Relaxed structures from a DFT study of an adlayer of atomic H on Si-terminated hexagonal MoSi2(10-11)

They can include metastable forms and reference structures, such as a clean host or a free molecule. Learned potentials proposed many of the starting structures, and made any amorphous part.

A slab (H25Mo18Si42), relaxed in rev-vdW-DF2 with the first 27 atoms held:
85
Lattice="10.3614 0 0 -1.1248 10.3002 0 0 0 22.5" pbc="T T F"
Si 4.466 0.665 6
Si 9.451 2.389 6.018
Si 7.545 4.098 6
Si 2.169 5.822 6.018
Si 0.262 7.532 6
Si 5.248 9.255 6.018
Si 1.502 1.751 6.596
Si 4.58 5.184 6.596
Si 7.659 8.617 6.596
Si 7.383 1.099 7.139
Mo 5.476 2.832 7.148
Si 0.1 4.532 7.139
Mo 8.555 6.265 7.148
Si 3.179 7.965 7.139
Mo 1.273 9.699 7.148
Mo 9.818 0.487 7.717
Mo 2.536 3.92 7.717
Mo 5.614 7.354 7.717
Si 3.408 1.566 8.296
Mo 8.417 3.292 8.287
Si 6.487 4.999 8.296
Mo 1.134 6.726 8.287
Si -0.796 8.433 8.296
Mo 4.213 10.159 8.287
Si 0.491 2.657 8.839
Si 3.57 6.09 8.839
Si 6.649 9.524 8.839
Si 1.402 0.327 9.333
Si 4.472 3.76 9.329
Si 7.574 7.203 9.317
Si 2.171 8.943 9.343
Si 6.378 2.043 9.373
Si 9.472 5.482 9.355
Si 4.547 8.275 9.936
Si 8.78 1.397 9.964
Si 1.538 4.851 10.004
Si 4.297 0.75 10.495
Si 7.411 4.167 10.52
Si 0.079 7.634 10.491
Mo 5.432 5.855 10.648
Mo 8.488 9.314 10.601
Mo 2.395 2.5 10.71
Mo 9.859 3.665 11.132
Mo 2.525 7.131 11.067
Mo 6.753 0.177 11.219
Si 6.393 8.07 11.507
Si 0.212 1.187 11.569
Mo 1.064 9.857 11.645
Si 3.399 4.631 11.663
Mo 8.364 6.442 11.693
Mo 5.373 2.927 11.775
Si 0.443 5.811 12.176
Si 7.794 2.352 12.251
Si 3.408 9.284 12.319
Si 6.343 5.003 12.816
Si 4.282 6.824 12.752
H 2.261 7.015 12.762
H 7.273 7.272 12.798
Si -0.926 8.671 12.827
H 6.421 0.124 12.928
H 9.801 1.152 12.866
Si 3.203 1.501 12.874
H 9.755 3.641 12.89
H 4.854 1.641 12.952
H 8.024 5.233 13.008
H 5.304 8.008 12.962
H 0.794 8.656 12.969
H 1.67 0.344 13.108
Si 1.119 3.169 13.052
H 4.613 3.719 13.094
H 3.018 4.871 13.086
H 9.269 6.961 13.135
Si 7.186 10.021 13.141
H 6.214 2.621 13.222
H 0.676 5.907 13.649
H 8.169 2.474 13.697
H 3.627 9.265 13.816
H 6.871 8.748 13.91
H 0.721 2.029 13.959
H 1.631 4.092 14.103
H 4.099 6.446 14.186
H 3.094 1.776 14.345
H 6.151 5.271 14.275
H 9.305 8.844 14.315
H 8.626 0.553 14.351
